Relaxed structures from a DFT study of S on Co's site at the basal ⟨a⟩ edge dislocation in Co (P63/mmc)

They can include metastable forms and reference structures, such as a clean host or a free molecule. Learned potentials proposed many of the starting structures, and made any amorphous part.

The defect in the dipole's cell (Co743S, net moment 1233.1 μB), relaxed in RPBE with the first 504 atoms held:
744
Lattice="39.1538 0 0 0.0682 24.4975 2.1788 0 0 8.7151" pbc="T T T"
Co 9.427 5.296 0.511
Co 12.111 5.293 0.528
Co 6.728 5.303 0.561
Co 14.832 5.261 0.603
Co 19.924 0.987 0.742
Co 17.309 1.12 0.718
Co 14.694 1.227 0.691
Co 6.795 1.272 0.68
Co 9.428 1.291 0.673
Co 12.07 1.279 0.676
Co 25.227 4.828 0.71
Co 22.678 4.904 0.705
Co 20.113 5.01 0.694
Co 17.511 5.135 0.667
Co 25.126 0.775 0.777
Co 22.529 0.862 0.76
Co 5.88 9.446 0.857
Co 10.704 9.447 0.927
Co 8.297 9.457 0.914
Co 13.114 9.45 0.887
Co 8.098 3.301 1.234
Co 10.758 3.294 1.22
Co 16.056 3.208 1.316
Co 5.452 3.277 1.287
Co 13.414 3.287 1.257
Co 24.245 15.09 1.342
Co 23.881 2.838 1.432
Co 21.295 2.939 1.408
Co 18.688 3.068 1.37
Co 24.046 6.899 1.417
Co 21.556 6.989 1.432
Co 24.162 10.996 1.392
Co 21.711 11.099 1.433
Co 21.816 15.221 1.413
Co 19.091 7.109 1.463
Co 16.668 7.256 1.538
Co 19.27 11.233 1.478
Co 16.831 11.371 1.524
Co 19.377 15.364 1.459
Co 2.073 15.455 1.482
Co 4.541 15.55 1.504
Co 16.923 15.485 1.489
Co 7.018 15.61 1.521
Co 9.498 15.634 1.53
Co 11.977 15.621 1.527
Co 14.454 15.571 1.511
Co 7.053 11.51 1.598
Co 9.497 11.519 1.625
Co 11.937 11.513 1.614
Co 14.385 11.471 1.573
Co 7.105 7.394 1.748
Co 14.284 7.38 1.679
Co 9.499 7.357 1.81
Co 11.901 7.366 1.789
Co 29.078 17.145 2.542
Co 26.68 17.123 2.584
Co 31.478 17.118 2.581
Co 8.084 5.301 2.708
Co 10.768 5.293 2.689
Co 13.466 5.29 2.739
Co 26.629 12.991 2.748
Co 24.3 17.139 2.715
Co 33.857 17.119 2.71
Co 16.184 5.202 2.819
Co 24.104 8.946 2.848
Co 24.179 13.047 2.793
Co 21.736 13.16 2.842
Co 21.909 17.282 2.842
Co 36.248 17.255 2.838
Co 23.828 0.813 2.948
Co 21.228 0.921 2.93
Co 18.617 1.054 2.909
Co 5.487 1.244 2.867
Co 16.001 1.18 2.883
Co 8.109 1.286 2.854
Co 10.75 1.288 2.852
Co 13.384 1.26 2.861
Co 23.953 4.862 2.887
Co 21.398 4.954 2.88
Co 18.818 5.07 2.862
Co 21.639 9.041 2.872
Co 19.189 9.169 2.905
Co 19.297 13.301 2.887
Co 16.854 13.429 2.932
Co 19.474 17.422 2.902
Co 38.682 17.392 2.898
Co 2 17.507 2.923
Co 17 17.535 2.927
Co 4.494 17.596 2.936
Co 14.507 17.618 2.94
Co 6.996 17.656 2.944
Co 9.501 17.681 2.947
Co 12.005 17.668 2.946
Co 1.774 21.559 2.94
Co 17.234 21.588 2.938
Co 4.356 21.657 2.92
Co 6.929 21.723 2.91
Co 12.077 21.736 2.91
Co 14.652 21.68 2.919
Co 9.502 21.751 2.907
Co 26.424 0.747 2.964
Co 16.754 9.315 2.956
Co 14.325 9.43 3.032
Co 4.591 13.5 2.958
Co 14.402 13.522 2.971
Co 7.047 13.562 2.987
Co 9.499 13.581 2.998
Co 11.949 13.57 2.994
Co 22.46 21.324 3.022
Co 35.703 21.3 3.024
Co 38.328 21.434 2.974
Co 19.834 21.465 2.972
Co 9.501 9.449 3.107
Co 7.091 9.462 3.068
Co 11.908 9.45 3.091
Co 25.101 21.222 3.082
Co 27.752 21.205 3.129
Co 30.413 21.201 3.13
Co 33.064 21.208 3.083
Co 6.774 3.299 3.437
Co 9.428 3.297 3.399
Co 12.088 3.293 3.412
Co 27.871 15.05 3.433
Co 17.375 3.14 3.523
Co 14.736 3.26 3.465
Co 25.459 15.054 3.483
Co 25.169 2.801 3.617
Co 22.59 2.884 3.6
Co 19.995 3.001 3.57
Co 22.799 6.94 3.602
Co 20.319 7.046 3.622
Co 22.936 11.042 3.591
Co 25.389 10.961 3.555
Co 20.49 11.164 3.634
Co 23.031 15.149 3.56
Co 20.598 15.294 3.617
Co 3.142 19.59 3.646
Co 15.861 19.616 3.647
Co 5.689 19.667 3.643
Co 8.231 19.712 3.642
Co 10.772 19.718 3.642
Co 13.314 19.685 3.644
Co 21.213 23.411 3.63
Co 18.601 23.545 3.607
Co 3.012 23.633 3.595
Co 5.606 23.722 3.579
Co 13.402 23.739 3.573
Co 15.998 23.662 3.589
Co 8.2 23.768 3.565
Co 10.802 23.773 3.561
Co 17.873 7.18 3.671
Co 18.051 11.304 3.68
Co 15.61 11.429 3.727
Co 18.152 15.428 3.654
Co 3.305 15.506 3.672
Co 15.69 15.533 3.68
Co 5.779 15.585 3.692
Co 8.258 15.627 3.706
Co 10.738 15.632 3.709
Co 13.216 15.601 3.699
Co 34.491 19.244 3.732
Co 23.664 19.266 3.73
Co 21.01 19.397 3.677
Co 37.147 19.369 3.677
Co 0.583 19.487 3.654
Co 18.421 19.517 3.656
Co 26.449 23.228 3.676
Co 29.087 23.209 3.681
Co 23.829 23.294 3.657
Co 15.473 7.331 3.782
Co 5.828 11.487 3.755
Co 8.277 11.519 3.794
Co 10.717 11.517 3.803
Co 13.16 11.499 3.775
Co 26.388 19.205 3.81
Co 29.078 19.205 3.846
Co 31.767 19.197 3.812
Co 13.095 7.382 3.925
Co 8.299 7.373 3.97
Co 10.701 7.354 3.988
Co 27.876 17.14 4.731
Co 30.28 17.137 4.73
Co 25.489 17.111 4.819
Co 32.668 17.101 4.815
Co 6.728 5.302 4.919
Co 9.427 5.296 4.868
Co 12.111 5.294 4.886
Co 25.404 13.011 4.948
Co 14.694 1.227 5.049
Co 6.795 1.272 5.037
Co 9.428 1.291 5.031
Co 12.07 1.279 5.034
Co 17.511 5.135 5.024
Co 14.831 5.261 4.96
Co 25.342 8.911 5.017
Co 22.87 8.989 5.038
Co 22.956 13.097 4.997
Co 20.517 13.23 5.044
Co 23.109 17.205 4.966
Co 35.048 17.182 4.961
Co 25.126 0.775 5.135
Co 22.529 0.862 5.118
Co 19.924 0.987 5.099
Co 17.309 1.12 5.075
Co 25.227 4.828 5.067
Co 22.678 4.904 5.063
Co 20.113 5.01 5.052
Co 20.412 9.102 5.065
Co 17.97 9.241 5.106
Co 18.077 13.368 5.088
Co 15.628 13.481 5.131
Co 37.459 17.326 5.054
Co 20.697 17.355 5.057
Co 0.76 17.452 5.092
Co 18.241 17.482 5.096
Co 3.245 17.555 5.109
Co 5.744 17.63 5.119
Co 13.257 17.647 5.123
Co 15.755 17.58 5.113
Co 8.248 17.673 5.125
Co 10.753 17.679 5.126
Co 0.477 21.499 5.134
Co 18.531 21.53 5.132
Co 3.067 21.612 5.108
Co 15.941 21.639 5.106
Co 5.642 21.695 5.093
Co 8.215 21.742 5.087
Co 10.789 21.749 5.087
Co 13.364 21.713 5.092
Co 5.88 9.446 5.214
Co 15.539 9.382 5.171
Co 13.114 9.45 5.245
Co 5.819 13.536 5.153
Co 8.274 13.576 5.174
Co 10.724 13.579 5.176
Co 13.175 13.552 5.164
Co 34.384 21.243 5.232
Co 23.78 21.263 5.231
Co 21.144 21.395 5.174
Co 37.018 21.367 5.176
Co 10.704 9.447 5.285
Co 8.297 9.457 5.272
Co 26.425 21.207 5.288
Co 29.083 21.204 5.315
Co 31.741 21.198 5.289
Co 5.452 3.278 5.645
Co 8.099 3.301 5.591
Co 10.759 3.294 5.577
Co 13.414 3.287 5.615
Co 26.667 15.046 5.632
Co 29.075 15.052 5.604
Co 18.688 3.068 5.727
Co 16.056 3.208 5.674
Co 24.162 10.996 5.749
Co 24.245 15.089 5.7
Co 6.902 23.75 5.75
Co 9.5 23.775 5.739
Co 12.103 23.761 5.744
Co 23.881 2.838 5.789
Co 21.295 2.939 5.766
Co 24.046 6.899 5.774
Co 21.556 6.989 5.789
Co 19.091 7.109 5.82
Co 21.711 11.099 5.791
Co 19.27 11.233 5.835
Co 21.816 15.221 5.771
Co 19.377 15.364 5.816
Co 2.073 15.455 5.839
Co 16.923 15.485 5.847
Co 38.447 19.429 5.842
Co 1.865 19.542 5.828
Co 19.71 19.459 5.843
Co 4.416 19.633 5.823
Co 17.138 19.57 5.829
Co 6.96 19.694 5.821
Co 9.501 19.72 5.82
Co 12.043 19.706 5.822
Co 14.587 19.655 5.824
Co 22.522 23.348 5.822
Co 25.137 23.254 5.847
Co 19.906 23.478 5.797
Co 17.298 23.608 5.777
Co 4.309 23.683 5.766
Co 14.7 23.706 5.76
Co 16.668 7.256 5.895
Co 16.831 11.371 5.882
Co 14.385 11.471 5.93
Co 4.541 15.55 5.861
Co 7.018 15.61 5.879
Co 9.498 15.634 5.888
Co 11.977 15.621 5.884
Co 14.454 15.571 5.869
Co 22.325 19.331 5.877
Co 35.831 19.305 5.878
Co 27.766 23.214 5.859
Co 14.284 7.38 6.036
Co 7.053 11.51 5.956
Co 9.497 11.519 5.982
Co 11.937 11.513 5.972
Co 25.026 19.218 5.951
Co 27.737 19.205 6.015
Co 30.42 19.202 6.016
Co 33.129 19.204 5.953
Co 7.105 7.393 6.106
Co 11.901 7.366 6.147
Co 9.498 7.357 6.167
Co 26.68 17.123 6.941
Co 29.078 17.146 6.9
Co 31.477 17.117 6.939
Co 10.768 5.293 7.047
Co 8.084 5.301 7.065
Co 13.467 5.29 7.097
Co 26.629 12.991 7.106
Co 24.3 17.137 7.073
Co 33.857 17.12 7.067
Co 5.487 1.244 7.225
Co 16.001 1.18 7.24
Co 8.109 1.286 7.211
Co 10.75 1.288 7.21
Co 13.385 1.26 7.218
Co 23.953 4.862 7.244
Co 21.398 4.954 7.237
Co 18.818 5.07 7.22
Co 16.184 5.202 7.176
Co 24.104 8.946 7.205
Co 21.639 9.041 7.229
Co 24.179 13.047 7.151
Co 21.736 13.16 7.199
Co 19.297 13.3 7.245
Co 21.909 17.282 7.2
Co 36.248 17.255 7.195
Co 26.424 0.747 7.322
Co 23.828 0.813 7.305
Co 21.228 0.921 7.288
Co 18.617 1.054 7.266
Co 19.189 9.169 7.262
Co 16.754 9.314 7.314
Co 16.854 13.429 7.289
Co 4.591 13.5 7.315
Co 14.402 13.522 7.328
Co 7.047 13.562 7.345
Co 19.474 17.422 7.259
Co 38.682 17.392 7.256
Co 2 17.507 7.28
Co 17.001 17.535 7.285
Co 4.494 17.596 7.293
Co 14.507 17.618 7.297
Co 6.996 17.656 7.302
Co 9.501 17.681 7.305
Co 12.005 17.668 7.304
Co 38.328 21.434 7.332
Co 19.834 21.465 7.33
Co 1.774 21.558 7.298
Co 17.234 21.588 7.296
Co 4.356 21.658 7.278
Co 6.929 21.723 7.268
Co 12.077 21.736 7.267
Co 14.652 21.68 7.276
Co 9.502 21.751 7.265
Co 14.325 9.43 7.389
Co 7.091 9.461 7.426
Co 11.908 9.45 7.449
Co 9.499 13.581 7.356
Co 11.949 13.57 7.351
Co 25.101 21.222 7.439
Co 33.064 21.208 7.441
Co 22.461 21.324 7.38
Co 35.703 21.3 7.382
Co 9.501 9.449 7.464
Co 27.753 21.205 7.486
Co 30.413 21.201 7.487
Co 6.773 3.299 7.794
Co 9.428 3.296 7.756
Co 12.088 3.293 7.769
Co 14.736 3.26 7.823
Co 25.459 15.055 7.841
Co 27.871 15.051 7.79
Co 19.995 3.001 7.927
Co 17.375 3.14 7.881
Co 22.936 11.042 7.948
Co 25.389 10.961 7.912
Co 23.031 15.149 7.917
Co 5.605 23.722 7.937
Co 13.402 23.739 7.93
Co 15.998 23.662 7.947
Co 8.2 23.768 7.922
Co 10.802 23.773 7.919
Co 25.169 2.801 7.975
Co 22.59 2.884 7.958
Co 22.799 6.94 7.959
Co 20.319 7.046 7.98
Co 17.873 7.18 8.028
Co 20.49 11.164 7.992
Co 18.051 11.304 8.037
Co 20.598 15.294 7.975
Co 18.152 15.428 8.011
Co 3.305 15.506 8.03
Co 15.69 15.532 8.037
Co 5.779 15.585 8.049
Co 21.01 19.397 8.035
Co 37.147 19.368 8.035
Co 0.583 19.487 8.012
Co 18.421 19.517 8.013
Co 3.142 19.59 8.003
Co 15.861 19.616 8.005
Co 5.689 19.667 8
Co 8.231 19.712 7.999
Co 10.772 19.718 8
Co 13.314 19.685 8.001
Co 26.449 23.228 8.033
Co 29.087 23.209 8.039
Co 23.829 23.294 8.014
Co 21.214 23.411 7.987
Co 18.601 23.545 7.965
Co 3.012 23.633 7.953
Co 15.473 7.33 8.139
Co 15.61 11.429 8.085
Co 5.828 11.487 8.112
Co 13.16 11.5 8.132
Co 8.258 15.627 8.063
Co 10.738 15.632 8.067
Co 13.216 15.601 8.056
Co 34.491 19.245 8.09
Co 23.664 19.265 8.088
Co 8.276 11.519 8.152
Co 10.717 11.517 8.16
Co 26.389 19.205 8.168
Co 29.079 19.205 8.204
Co 31.768 19.196 8.169
Co 8.298 7.372 8.327
Co 10.701 7.354 8.346
Co 13.095 7.382 8.282
Co 27.876 17.14 9.089
Co 30.281 17.137 9.088
Co 25.489 17.112 9.176
Co 32.668 17.101 9.172
Co 25.404 13.012 9.306
Co 23.109 17.205 9.323
Co 35.048 17.182 9.318
Co 25.342 8.911 9.374
Co 22.87 8.989 9.395
Co 20.412 9.102 9.423
Co 22.956 13.097 9.354
Co 20.517 13.23 9.401
Co 18.077 13.368 9.446
Co 37.459 17.326 9.411
Co 20.697 17.355 9.415
Co 0.76 17.452 9.449
Co 5.642 21.695 9.45
Co 8.215 21.742 9.444
Co 10.789 21.749 9.444
Co 13.364 21.713 9.449
Co 17.97 9.241 9.464
Co 15.539 9.382 9.529
Co 5.819 13.536 9.511
Co 15.628 13.481 9.489
Co 8.274 13.576 9.531
Co 10.724 13.579 9.534
Co 13.175 13.551 9.521
Co 18.241 17.482 9.453
Co 3.245 17.555 9.466
Co 5.744 17.63 9.477
Co 13.257 17.647 9.48
Co 15.755 17.58 9.471
Co 8.248 17.673 9.482
Co 10.753 17.679 9.484
Co 21.144 21.395 9.532
Co 37.018 21.367 9.533
Co 0.477 21.499 9.492
Co 18.531 21.53 9.49
Co 3.066 21.612 9.465
Co 15.941 21.639 9.463
Co 26.425 21.207 9.645
Co 31.741 21.198 9.647
Co 34.384 21.243 9.589
Co 23.78 21.263 9.588
Co 29.083 21.204 9.672
Co 26.667 15.047 9.99
Co 29.075 15.052 9.961
Co 17.298 23.608 10.134
Co 4.309 23.683 10.124
Co 6.902 23.75 10.108
Co 14.7 23.706 10.117
Co 9.5 23.776 10.097
Co 12.103 23.761 10.102
Co 22.325 19.33 10.234
Co 35.831 19.305 10.236
Co 38.447 19.429 10.2
Co 1.865 19.542 10.185
Co 19.71 19.459 10.2
Co 4.416 19.632 10.18
Co 17.138 19.57 10.187
Co 6.96 19.694 10.178
Co 9.501 19.72 10.178
Co 12.043 19.706 10.179
Co 14.587 19.655 10.181
Co 27.766 23.214 10.216
Co 22.522 23.348 10.18
Co 25.137 23.254 10.204
Co 19.906 23.478 10.154
Co 25.026 19.219 10.308
Co 33.129 19.204 10.31
Co 27.738 19.205 10.373
Co 30.42 19.201 10.373
Co 4.014 5.226 0.641
Co 38.116 0.954 0.746
Co 1.571 1.084 0.725
Co 4.181 1.202 0.7
Co 27.768 4.786 0.712
Co 30.307 4.781 0.712
Co 32.842 4.811 0.717
Co 35.4 4.853 0.721
Co 37.964 4.979 0.708
Co 1.384 5.1 0.684
Co 27.724 0.731 0.791
Co 30.325 0.725 0.792
Co 32.924 0.761 0.779
Co 35.516 0.836 0.764
Co 2.817 3.167 1.345
Co 29.031 2.748 1.447
Co 26.456 2.773 1.443
Co 31.606 2.762 1.445
Co 34.181 2.824 1.44
Co 36.755 2.914 1.423
Co 0.199 3.03 1.39
Co 26.546 6.84 1.41
Co 29.049 6.818 1.405
Co 31.55 6.834 1.411
Co 34.048 6.886 1.427
Co 36.569 6.969 1.447
Co 26.615 10.937 1.365
Co 29.064 10.919 1.356
Co 31.515 10.935 1.362
Co 33.973 10.976 1.389
Co 36.424 11.069 1.426
Co 36.336 15.196 1.408
Co 39.039 7.078 1.45
Co 2.325 7.21 1.496
Co 38.872 11.204 1.464
Co 2.16 11.333 1.506
Co 38.774 15.332 1.452
Co 4.726 7.352 1.608
Co 4.603 11.449 1.553
Co 29.07 12.981 2.728
Co 31.511 12.984 2.746
Co 2.688 5.163 2.846
Co 5.366 5.279 2.782
Co 26.579 8.886 2.83
Co 29.057 8.865 2.823
Co 31.536 8.881 2.83
Co 34.015 8.933 2.846
Co 33.961 13.031 2.789
Co 36.409 13.136 2.835
Co 36.815 0.892 2.935
Co 0.266 1.019 2.915
Co 2.876 1.147 2.892
Co 26.498 4.802 2.89
Co 29.039 4.779 2.891
Co 31.579 4.795 2.892
Co 34.122 4.846 2.892
Co 36.676 4.929 2.889
Co 0.087 5.042 2.875
Co 36.489 9.022 2.868
Co 38.947 9.136 2.894
Co 2.235 9.27 2.933
Co 38.849 13.269 2.879
Co 2.139 13.396 2.918
Co 29.025 0.723 2.973
Co 31.626 0.738 2.966
Co 34.219 0.793 2.95
Co 4.666 9.402 2.998
Co 30.278 15.047 3.431
Co 1.505 3.099 3.548
Co 4.134 3.231 3.496
Co 27.84 10.923 3.537
Co 30.289 10.92 3.535
Co 32.69 15.042 3.48
Co 27.743 2.756 3.625
Co 30.318 2.752 3.625
Co 32.891 2.787 3.621
Co 35.466 2.858 3.612
Co 38.053 2.968 3.585
Co 27.798 6.824 3.587
Co 30.304 6.822 3.586
Co 25.295 6.865 3.591
Co 32.818 6.856 3.587
Co 35.308 6.923 3.599
Co 37.787 7.02 3.617
Co 1.106 7.141 3.647
Co 32.743 10.952 3.551
Co 35.2 11.027 3.587
Co 37.651 11.137 3.623
Co 35.12 15.125 3.554
Co 37.553 15.265 3.611
Co 0.845 15.396 3.647
Co 36.956 23.382 3.635
Co 0.411 23.511 3.613
Co 3.53 7.281 3.722
Co 0.94 11.266 3.663
Co 3.381 11.396 3.708
Co 31.725 23.219 3.677
Co 34.342 23.275 3.66
Co 5.916 7.395 3.862
Co 27.85 12.983 4.912
Co 30.29 12.979 4.911
Co 32.737 12.999 4.945
Co 1.383 5.101 5.041
Co 4.013 5.226 4.999
Co 27.818 8.871 5.004
Co 30.294 8.869 5.003
Co 32.772 8.902 5.011
Co 35.253 8.979 5.025
Co 35.186 13.078 4.992
Co 37.628 13.201 5.036
Co 27.724 0.73 5.149
Co 30.326 0.727 5.15
Co 32.923 0.762 5.137
Co 35.515 0.84 5.122
Co 38.117 0.954 5.103
Co 1.57 1.085 5.082
Co 4.182 1.201 5.058
Co 27.769 4.786 5.07
Co 30.307 4.782 5.069
Co 32.847 4.818 5.066
Co 35.398 4.878 5.056
Co 37.959 4.986 5.055
Co 37.723 9.074 5.053
Co 1.017 9.201 5.09
Co 3.451 9.339 5.141
Co 0.916 13.333 5.077
Co 3.364 13.452 5.117
Co 31.482 15.038 5.63
Co 0.201 3.033 5.747
Co 2.817 3.167 5.703
Co 34.049 6.888 5.748
Co 26.615 10.937 5.722
Co 29.064 10.918 5.713
Co 31.513 10.93 5.718
Co 33.969 10.976 5.747
Co 33.904 15.073 5.694
Co 29.03 2.749 5.805
Co 26.456 2.773 5.801
Co 31.602 2.765 5.802
Co 34.173 2.828 5.796
Co 36.762 2.913 5.776
Co 26.545 6.84 5.767
Co 29.049 6.818 5.766
Co 31.548 6.834 5.762
Co 36.558 6.969 5.767
Co 39.038 7.078 5.804
Co 36.429 11.073 5.783
Co 38.875 11.2 5.821
Co 36.335 15.195 5.764
Co 38.774 15.332 5.81
Co 33.036 23.239 5.85
Co 35.649 23.323 5.826
Co 38.261 23.445 5.802
Co 1.713 23.574 5.783
Co 2.325 7.21 5.857
Co 2.161 11.333 5.864
Co 4.603 11.448 5.91
Co 30.408 23.209 5.859
Co 4.726 7.352 5.965
Co 5.367 5.28 7.139
Co 29.07 12.981 7.086
Co 31.511 12.982 7.103
Co 33.961 13.036 7.146
Co 2.876 1.147 7.249
Co 26.497 4.802 7.247
Co 29.04 4.78 7.25
Co 31.578 4.795 7.246
Co 34.121 4.826 7.244
Co 36.691 4.894 7.234
Co 0.091 5.041 7.23
Co 2.686 5.164 7.205
Co 26.579 8.887 7.188
Co 29.058 8.864 7.182
Co 31.533 8.881 7.185
Co 34.014 8.96 7.199
Co 36.495 9.06 7.217
Co 36.409 13.139 7.193
Co 38.849 13.267 7.236
Co 29.025 0.724 7.33
Co 31.626 0.739 7.323
Co 34.218 0.791 7.308
Co 36.817 0.89 7.291
Co 0.266 1.018 7.272
Co 38.95 9.136 7.25
Co 2.235 9.269 7.292
Co 2.139 13.396 7.276
Co 4.666 9.403 7.355
Co 30.277 15.047 7.789
Co 32.69 15.043 7.838
Co 38.055 2.971 7.941
Co 1.505 3.098 7.906
Co 4.134 3.231 7.853
Co 27.798 6.824 7.944
Co 30.315 6.822 7.944
Co 25.295 6.865 7.949
Co 27.84 10.924 7.895
Co 30.289 10.921 7.893
Co 32.742 10.944 7.906
Co 35.198 11.043 7.943
Co 35.119 15.128 7.912
Co 27.743 2.756 7.982
Co 30.318 2.751 7.983
Co 32.893 2.795 7.974
Co 35.468 2.85 7.964
Co 32.791 6.858 7.95
S 35.32 6.875 7.953
Co 37.803 7.022 7.976
Co 1.093 7.142 8.004
Co 37.652 11.133 7.979
Co 0.94 11.266 8.021
Co 37.553 15.265 7.969
Co 0.845 15.396 8.004
Co 31.725 23.219 8.035
Co 34.343 23.275 8.017
Co 36.955 23.382 7.991
Co 0.411 23.511 7.97
Co 3.529 7.282 8.08
Co 3.381 11.396 8.066
Co 5.914 7.396 8.219
Co 27.85 12.983 9.27
Co 30.29 12.98 9.268
Co 32.737 13 9.301
Co 27.818 8.871 9.361
Co 30.294 8.869 9.361
Co 32.768 8.908 9.377
Co 35.253 9.001 9.393
Co 37.727 9.082 9.419
Co 1.018 9.203 9.448
Co 35.187 13.082 9.351
Co 37.628 13.202 9.394
Co 0.916 13.334 9.434
Co 3.452 9.34 9.498
Co 3.364 13.453 9.475
Co 31.482 15.039 9.988
Co 33.903 15.072 10.053
Co 1.713 23.574 10.14
Co 30.408 23.209 10.217
Co 33.035 23.239 10.207
Co 35.649 23.322 10.183
Co 38.262 23.445 10.16
